Relaxed structures: amorphous Hf52Si28Ba20 oxide

A learned potential made each cell by melting and quenching, and DFT then relaxed it at 0 K.

A cell of the glass, with its volume free (Ba7Hf19O65Si10), relaxed in r2SCAN+rVV10:
101
Lattice="11.2127 0 0 0 11.2127 0 0 0 11.2127" pbc="T T T"
Hf 0.169 6.531 0.091
Hf 5.277 0.109 0.165
O 11.126 4.64 0.271
O 7.995 8.651 0.402
O 5.359 8.976 0.406
O 3.003 4.187 0.474
O 10.997 8.566 0.523
O 1.455 10.965 0.553
Hf 4.603 3.14 1.024
Hf 8.466 10.519 1.07
Hf 1.278 3.484 1.174
O 1.734 6.842 1.218
O 10.893 1.949 1.278
O 3.78 10.659 1.528
O 2.622 1.925 1.703
Si 2.395 0.303 1.814
O 5.612 1.58 1.833
Ba 7.383 6.049 2.057
O 10.264 6.763 2.05
O 6.605 10.331 2.055
O 4.082 7.4 2.249
Si 10.647 8.386 2.152
O 8.358 1.019 2.27
O 9.471 9.427 2.532
O 5.06 4.617 2.603
Hf 4.92 9.175 2.597
Hf 9.722 2.414 2.851
O 0.159 3.711 3.036
O 2.399 5.076 2.973
O 0.753 8.567 3.035
O 8.753 4.087 3.096
Hf 2.245 7.185 3.099
O 2.018 0.066 3.382
Hf 6.545 0.715 3.41
Si 3.835 4.794 3.645
Hf 10.309 5.332 4.038
O 6.055 8.142 4.01
O 4.928 10.809 3.99
O 3.332 8.732 4.202
O 3.666 3.32 4.363
O 8.708 6.384 4.436
O 6.129 2.338 4.596
O 9.932 1.657 4.697
O 0.882 6.462 4.819
O 7.822 0.158 4.925
O 3.908 5.939 4.854
Hf 3.112 10.706 5.024
Ba 1.223 2.619 5.172
Ba 8.46 8.796 5.235
Si 4.722 2.516 5.348
Hf 4.843 7.858 5.537
O 10.32 4.351 5.696
Si 8.97 0.9 5.801
O 3.914 1.233 5.851
Ba 7.605 4.305 5.925
O 0.647 8.816 6.05
Si 0.892 7.247 6.231
O 1.62 0.226 6.287
O 3.981 9.556 6.508
O 9.831 10.938 6.549
O 4.954 3.561 6.559
O 5.451 6.276 6.796
O 6.307 8.54 6.79
O 8.479 1.934 6.961
Hf 3.764 5.05 7.11
O 2.352 7.058 7.091
O 2.115 4.012 7.25
O 10.973 6.738 7.289
Hf 0.366 10.366 7.301
O 6.604 0.097 7.695
O 8.524 7.361 7.72
Hf 5.303 9.926 8.048
Hf 6.628 7.048 8.303
Ba 10.864 4.232 8.391
Si 9.98 7.468 8.416
O 7.108 5.054 8.624
Si 2.538 7.908 8.593
O 1.874 9.4 8.634
Ba 3.055 1.757 8.732
O 10.503 8.974 8.732
Hf 7.626 1.318 8.841
O 4.147 7.871 8.757
O 4.501 4.715 8.947
O 6.258 2.656 8.952
O 0.453 0.26 9.074
O 6.679 8.968 9.267
Si 5.999 4.181 9.447
O 9.326 2.253 9.565
O 4.448 10.764 9.612
O 10.074 6.509 9.697
O 1.654 7.129 9.74
O 1.153 2.656 10.342
O 6.486 6.836 10.433
Hf 0.532 9.831 10.372
Hf 10.811 1.484 10.549
O 7.244 0.265 10.712
O 4.437 1.802 10.793
Si 6.64 8.41 10.799
O 10.029 10.83 11
O 5.934 4.204 11.086
Ba 3.928 6.463 11.138

A cell of the glass, with its volume free (Ba7Hf18O63Si10), relaxed in r2SCAN+rVV10:
98
Lattice="11.209 0 0 0 11.209 0 0 0 11.209" pbc="T T T"
O 3.656 6.597 0.039
Hf 8.338 0.752 0.057
O 1.609 3.724 0.076
O 6.376 11.049 0.103
O 10.346 0.838 0.303
O 8.499 5.415 0.346
Hf 7.151 3.826 0.424
Si 8.356 7.061 0.483
O 9.676 7.98 0.991
O 1.175 6.75 1.122
O 6.96 7.463 1.201
O 5.595 2.346 1.355
O 8.615 2.691 1.386
O 1.387 1.314 1.468
Ba 10.767 4.39 1.525
Si 11.099 0.687 1.673
Hf 5.825 0.346 1.895
O 3.854 4.537 1.864
Hf 0.494 8.457 1.957
O 7.94 0.238 2.078
O 3.713 0.386 2.232
O 6.671 4.443 2.378
Ba 4.448 7.062 2.435
O 11.056 10.435 2.409
Si 2.434 1.276 2.662
O 2.32 8.922 2.747
O 10.507 1.586 2.931
O 8.893 6.189 3.038
O 5.291 9.821 2.976
Hf 4.972 3.438 3.071
Ba 8.142 9.013 3.246
Hf 8.467 1.989 3.286
O 3.012 2.593 3.389
O 6.42 1.552 3.649
O 10.858 7.743 3.616
Hf 3.499 10.12 3.799
O 1.812 0.446 3.969
O 11.121 5.155 4.112
Hf 7.348 5.344 4.053
Si 10.104 6.428 4.115
O 5.2 5.213 4.216
O 8.478 3.706 4.272
Hf 10.844 0.179 4.626
O 6.827 7.32 4.926
O 9.809 9.867 4.972
O 9.13 1.197 5.057
O 4.923 2.842 5.24
O 3.782 8.554 5.234
O 3.978 0.323 5.264
O 1.958 6.613 5.347
Hf 5.879 0.989 5.526
Hf 2.785 2.128 5.509
O 0.872 2.775 5.526
O 9.279 6.437 5.531
O 6.527 10.259 5.505
Hf 1.066 4.792 5.718
O 2.967 4.199 5.757
O 1.297 9.212 5.948
Si 2.38 7.985 5.981
O 7.015 4.75 6.147
Hf 5.725 8.593 6.225
Hf 4.918 4.812 6.258
O 0.245 0.266 6.587
Ba 9.025 3.099 6.82
Hf 7.757 6.547 6.845
O 6.881 1.45 7.119
O 5.506 6.625 7.076
Ba 8.665 10.591 7.191
O 0.042 5.308 7.32
Si 0.802 10.123 7.272
O 3.479 1.826 7.41
O 7.355 8.39 7.451
O 2.761 7.863 7.571
O 4.775 9.538 7.895
O 4.239 4.271 8.043
O 2.2 10.395 8.087
O 10.899 9.447 8.237
O 8.891 5.691 8.271
Si 3.264 9.208 8.399
Si 3.281 3.031 8.474
O 1.647 3.235 8.533
Si 10.46 5.718 8.683
Ba 5.423 0.9 9.242
O 11.056 7.026 9.455
O 2.085 5.49 9.624
O 10.774 4.432 9.695
Si 1.174 4.136 9.803
Ba 5.742 7.465 9.869
O 3.234 8.771 9.934
O 3.777 2.74 9.984
O 8.879 10.493 9.98
Hf 10.072 8.863 10.104
O 8.385 7.683 10.151
O 7.533 2.286 10.261
Hf 1.855 7.314 10.545
O 5.654 4.79 10.736
Hf 3.694 4.569 11.13
O 0.632 9.002 11.112

A cell of the glass, with its volume free (Ba7Hf18O63Si10), relaxed in r2SCAN+rVV10:
98
Lattice="11.187 0 0 0 11.187 0 0 0 11.187" pbc="T T T"
Hf 10.638 7.308 0.219
O 6.762 1.056 0.297
O 3.111 5.05 0.336
Hf 3.305 8.579 0.286
O 9.406 0.972 0.411
Si 8.086 0.073 0.489
Hf 3.053 2.749 0.603
O 5.569 5.432 0.691
Ba 6.88 8.043 0.8
O 4.804 9.804 0.794
O 1.05 2.972 0.973
O 0.407 5.789 0.968
O 8.905 6.216 1.04
O 2.922 0.933 1.416
O 10.469 8.63 1.696
Ba 0.296 0.235 1.854
O 3.884 7.427 1.9
O 2.287 9.444 1.861
O 7.708 10.528 1.907
Hf 4.036 10.784 2.29
O 3.588 3.443 2.417
Hf 4.082 5.384 2.383
Si 8.794 5.878 2.619
O 8.911 4.266 2.921
O 7.42 6.513 3.177
Si 10.305 8.175 3.255
O 2.433 5.98 3.405
O 10.104 6.536 3.361
Hf 2.509 7.995 3.45
Ba 0.764 4.041 3.486
O 9.634 0.433 3.592
Hf 7.642 0.15 3.735
O 5.411 0.265 3.656
O 7.479 2.2 3.7
O 9.068 8.884 3.94
O 3.72 9.565 3.88
O 5.149 5.159 3.999
O 0.543 8.4 4.021
Si 8.433 3.389 4.284
O 1.085 1.077 4.392
Ba 5.046 2.695 4.79
O 6.919 9.775 4.926
O 9.798 2.881 5.003
Hf 6.567 6.195 5.016
O 7.548 4.365 5.245
O 5.141 7.732 5.179
Hf 10.296 0.849 5.419
Hf 4.996 9.932 5.371
O 2.471 7.878 5.54
Si 1.912 1.118 5.829
O 10.529 10.01 5.799
O 8.252 0.58 5.871
Hf 8.589 9.021 5.941
O 2.713 2.54 5.97
O 8.054 7.147 5.967
O 2.94 11.042 6.109
Hf 0.544 8.392 6.267
O 0.355 6.374 6.551
O 5.448 0.29 6.707
Hf 3.95 7.262 6.749
O 0.604 1.084 6.821
O 5.564 5.922 6.996
O 4.415 9.092 7.283
O 4.971 3.428 7.361
O 9.957 8.336 7.44
O 2.811 5.707 7.472
O 1.019 3.947 7.564
Hf 7.302 0.437 7.692
Si 1.192 5.556 7.692
O 7.6 9.602 7.714
Hf 2.971 3.28 7.95
Ba 9.235 5.74 7.94
O 1.598 8.637 7.944
Si 5.692 4.685 8.113
Hf 3.881 10.913 8.113
O 9.196 0.298 8.389
O 2.887 1.36 8.404
O 7.116 4.711 8.801
Hf 9.258 9.526 9.014
O 6.947 1.934 9.054
O 0.692 5.963 9.198
Ba 11.165 1.553 9.288
O 4.55 4.862 9.308
O 5.451 11.161 9.345
Si 1.369 9.192 9.442
O 0.016 10.053 9.599
O 2.803 9.943 9.769
O 2.208 3.312 9.873
O 9.329 7.691 9.991
Si 5.876 1.336 10.138
O 10.185 3.917 10.086
O 4.331 7.233 10.357
O 8.053 10.044 10.591
O 4.715 2.31 10.655
Hf 0.739 4.475 10.716
Si 4.423 5.645 10.725
O 1.325 8.132 10.704
Ba 7.923 3.654 11.16

A cell of the glass, with its volume free (Ba7Hf19O65Si10), relaxed in r2SCAN+rVV10:
101
Lattice="11.3763 0 0 0 11.3763 0 0 0 11.3763" pbc="T T T"
Hf 1.725 11.042 0.211
O 3.627 10.513 0.43
O 10.957 0.15 0.458
O 7.964 7.459 0.464
Hf 5.673 10.946 0.624
O 7.225 4.312 0.773
O 5.335 6.111 0.801
O 5.791 8.87 0.871
Ba 9.972 5.714 0.98
Si 2.196 2.322 1.443
O 7.591 11.156 1.53
O 1.19 3.569 1.684
O 3.674 2.613 1.999
O 1.048 9.959 2.002
Hf 6.64 7.369 2.059
O 10.712 7.791 2.204
Hf 10.983 0.126 2.441
O 10.072 1.999 2.437
Si 7.09 4.036 2.415
O 2.096 7.635 2.404
O 5.075 0.129 2.494
O 1.474 1.204 2.495
Si 0.743 8.433 2.651
O 6.556 2.573 2.794
O 8.434 6.633 2.915
O 8.62 3.987 2.968
Ba 3.496 5.464 3.004
O 9.584 10.175 2.988
Si 7.962 10.61 2.979
O 6.376 5.243 3.223
O 7.463 9.076 3.289
O 5.152 7.664 3.45
Hf 4.843 1.808 3.491
Hf 0.379 2.902 3.519
Ba 3.544 9.815 3.557
Hf 9.389 8.17 3.841
O 1.154 4.699 3.995
O 7.843 0.387 4.104
O 0.26 8.811 4.211
Hf 8.847 2.104 4.321
O 10.831 0.942 4.432
O 3.727 3.291 4.573
Hf 8.384 5.246 4.679
O 10.297 3.709 4.77
O 10.118 6.395 4.886
O 4.519 0.727 5.136
O 7.632 7.151 5.197
O 1.35 2.261 5.317
O 7.608 3.408 5.315
Hf 5.61 7.475 5.375
Hf 0.204 5.224 5.623
O 4.167 6.21 5.593
Si 2.701 3.097 5.791
O 9.515 8.762 5.829
O 4.705 9.134 5.895
O 2.121 9.681 6.032
O 1.205 6.92 6.214
Hf 0.205 8.802 6.252
Hf 11.226 1.068 6.445
O 9.363 1.785 6.387
O 2.111 4.47 6.489
O 8.486 5.244 6.863
Si 3.454 9.458 6.941
O 3.329 2.337 7.048
Hf 4.784 0.975 7.138
O 6.658 1.534 7.081
Hf 8.595 7.298 7.103
O 11.184 10.62 7.13
Hf 2.949 6.267 7.179
O 6.413 6.931 7.339
Hf 7.914 2.986 7.391
O 10.977 4.616 7.523
O 10.636 7.559 7.779
O 3.191 8.141 7.842
O 3.95 10.693 7.826
O 0.432 2.178 8.094
O 4.458 5.478 8.356
Si 10.839 3.379 8.611
Si 5.693 6.439 8.711
O 9.379 2.783 8.831
O 8.216 8.146 8.867
O 1.976 6.047 9.032
O 4.62 1.73 9.119
Hf 0.066 6.155 9.066
O 6.974 2.998 9.281
Ba 2.651 3.381 9.348
O 5.304 7.79 9.543
Ba 10.295 9.566 9.821
O 11.257 4.236 9.948
O 6.663 5.696 9.85
Si 5.688 2.434 10.065
O 1.384 9.874 10.162
Hf 6.971 8.48 10.448
O 7.031 10.417 10.434
O 11.107 7.193 10.616
O 5.005 3.819 10.769
Ba 3.068 7.978 10.771
Si 6.028 5.019 11.21
O 6.059 1.473 11.305
O 2.144 1.673 11.337
Ba 8.665 1.681 11.299

A cell of the glass, with its volume free (Ba7Hf18O63Si10), relaxed in r2SCAN+rVV10:
98
Lattice="11.2734 0 0 0 11.2734 0 0 0 11.2734" pbc="T T T"
O 6.662 3.65 0.19
Hf 9.201 11.204 0.189
Hf 11.196 2.604 0.502
O 9.31 3.624 0.478
O 1.254 4.472 0.639
Ba 5.851 9.117 0.557
O 8.457 6.139 0.801
O 3.861 4.221 1.241
O 10.215 0.99 1.563
Si 2.489 4.953 1.643
O 2.597 6.562 1.563
O 1.579 1.762 1.694
O 3.383 9.53 1.706
O 8.099 10.349 1.726
Hf 7.938 4.359 1.811
Ba 10.712 6.603 2.291
Ba 0.864 10.541 2.285
O 10.886 3.238 2.537
O 6.222 5.213 2.468
O 7.831 2.472 2.577
O 5.406 7.792 2.607
Hf 3.307 7.935 2.8
Ba 5.154 2.656 3.098
O 2.105 4.499 3.131
O 9.74 8.842 3.249
Si 8.687 10.03 3.238
O 1.248 8.161 3.309
Hf 9.539 2.021 3.376
Hf 1.491 2.666 3.44
Si 5.766 6.427 3.418
O 8.941 4.922 3.453
O 9.448 0.073 3.895
O 4.258 6.093 3.987
O 3.033 1.766 4.196
O 7.49 9.838 4.37
O 6.772 6.647 4.664
O 0.067 2.029 4.802
O 6.07 0.849 4.867
O 6.631 3.661 4.882
O 3.051 8.275 4.927
Si 1.434 8.643 4.873
O 1.198 10.235 4.976
Hf 8.008 5.204 5.191
O 9.039 2.641 5.502
O 1.635 5.648 5.462
Si 6.678 10.741 5.451
Hf 3.454 6.196 5.814
Ba 3.403 0.149 5.984
O 0.462 7.945 5.966
O 9.555 6.095 6.089
Si 10.547 2.499 6.157
O 5.589 9.757 6.163
Ba 10.137 10.085 6.2
Hf 6.95 2.36 6.327
O 7.652 0.189 6.628
O 4.02 4.576 6.654
Hf 0.154 5.986 6.659
O 11.156 3.829 6.865
O 7.461 4.404 7.078
O 10.752 1.351 7.298
O 5.244 1.969 7.251
O 3.819 7.589 7.347
O 6.459 6.78 7.83
O 7.772 9.027 7.798
Hf 5.637 8.618 7.87
O 2.532 1.574 7.997
Hf 3.893 3.195 8.114
Si 6.801 5.279 8.247
O 1.15 6.513 8.349
O 7.724 2.182 8.386
Hf 0.749 2.386 8.627
Hf 7.279 0.212 8.713
O 2.018 3.982 8.68
O 5.512 4.513 8.849
O 5.61 10.562 8.826
O 10.282 8.444 8.905
Si 8.705 8.785 9.081
Hf 2.909 7.562 9.151
O 7.931 5.262 9.518
O 4.575 8.461 9.633
O 8.7 10.325 9.631
O 1.561 9.016 9.703
O 11.027 3.799 9.841
Hf 1.094 5.252 10.003
O 4.183 2.827 10.104
O 3.159 5.872 10.183
O 7.98 7.887 10.21
Si 0.076 8.55 10.23
Hf 8.16 2.798 10.291
O 1.065 1.532 10.377
O 9.79 1.548 10.383
Ba 3.247 0.456 10.467
O 7.379 0.911 10.731
Si 7.615 6.366 10.741
O 0.211 7.043 10.845
Hf 4.912 4.571 10.858
O 6.023 6.362 10.982
O 10.697 9.669 11.258

A cell of the glass, with its volume free (Ba7Hf19O65Si10), relaxed in r2SCAN+rVV10:
101
Lattice="11.39 0 0 0 11.39 0 0 0 11.39" pbc="T T T"
Si 11.343 7.38 0.095
O 8.173 8.417 0.32
O 2.147 9.627 0.306
Ba 1.786 1.944 0.366
O 8.411 4.738 0.39
O 9.804 11.292 0.537
Hf 5.727 2.662 0.581
O 10.925 8.791 0.759
Si 3.324 8.715 0.915
Hf 8.889 6.656 1.212
O 11.13 6.201 1.263
O 4.572 1.198 1.402
O 4.548 4.094 1.507
O 10.872 3.186 1.65
Hf 9.382 9.725 1.696
O 3.052 7.397 1.822
O 4.337 9.714 1.753
Hf 8.9 3.311 2.018
O 7.074 2.627 2.089
O 2.156 4.046 2.362
Hf 0.325 4.777 2.581
O 7.098 6.85 2.561
O 7.448 9.644 2.584
O 2.315 0.89 2.721
O 9.188 5.146 2.746
O 9.488 7.786 2.759
Si 3.869 1.148 2.867
Si 3.728 4.055 2.885
Si 6.899 8.323 3.309
Si 4.344 9.786 3.39
O 10.173 10.204 3.464
O 4.145 2.616 3.641
O 1.194 6.356 3.717
O 3.985 5.335 3.838
Hf 3.007 7.092 3.807
O 5.344 8.54 3.784
O 4.636 11.349 3.753
O 8.994 2.883 4.022
O 2.968 9.178 3.964
Hf 8.161 5.958 4.337
O 11.219 4.234 4.461
Ba 1.101 10.982 4.53
Hf 9.766 8.639 4.638
O 7.668 7.958 4.743
Si 10.271 3.037 5.046
O 10.93 1.562 5.211
Ba 6.678 2.205 5.23
O 9.846 6.484 5.27
O 7.006 4.943 5.444
O 0.17 8.46 5.438
Hf 0.491 6.222 5.702
O 2.567 7.027 5.865
O 6.295 10.63 6.073
O 9.354 9.612 6.353
O 3.196 11.312 6.465
O 9.805 3.313 6.591
O 1.164 4.648 6.708
O 4.358 8.602 6.79
O 8.375 0.885 7.154
Hf 10.408 1.375 7.24
Si 2.892 7.964 7.164
Hf 4.737 10.492 7.331
O 0.073 11.015 7.341
Ba 5.831 6.317 7.435
Hf 7.74 10.277 7.379
O 0.452 6.98 7.53
Hf 11.028 8.817 7.539
O 1.854 9.182 7.576
O 0.88 2.02 7.764
Hf 1.969 0.255 8.088
O 3.37 1.9 8.127
O 6.036 2.565 8.104
Hf 2.083 3.627 8.064
O 9.499 7.592 8.115
O 4.059 4.281 8.438
O 6.86 8.67 8.391
O 3.135 7.257 8.607
O 6.349 11.338 8.628
Ba 10.457 5.121 8.741
Si 4.6 2.758 8.825
Hf 7.648 1.659 9.045
O 3.517 10.468 9.078
O 8.979 10.07 9.211
O 9.798 1.304 9.253
O 8.234 3.632 9.365
O 0.167 9.244 9.5
Hf 8.381 8.076 9.61
O 7.517 6.179 9.678
O 1.432 4.085 9.796
Hf 2.241 8.846 9.778
O 1.084 0.305 9.944
Hf 10.582 11.007 10.141
O 4.37 2.377 10.385
Si 7.533 4.703 10.354
O 9.957 6.905 10.694
O 1.341 7.177 10.732
O 6.041 4.321 10.753
O 7.027 1.461 10.901
Ba 3.52 5.581 10.853
O 4.06 8.243 10.929
Ba 5.761 10.492 10.997
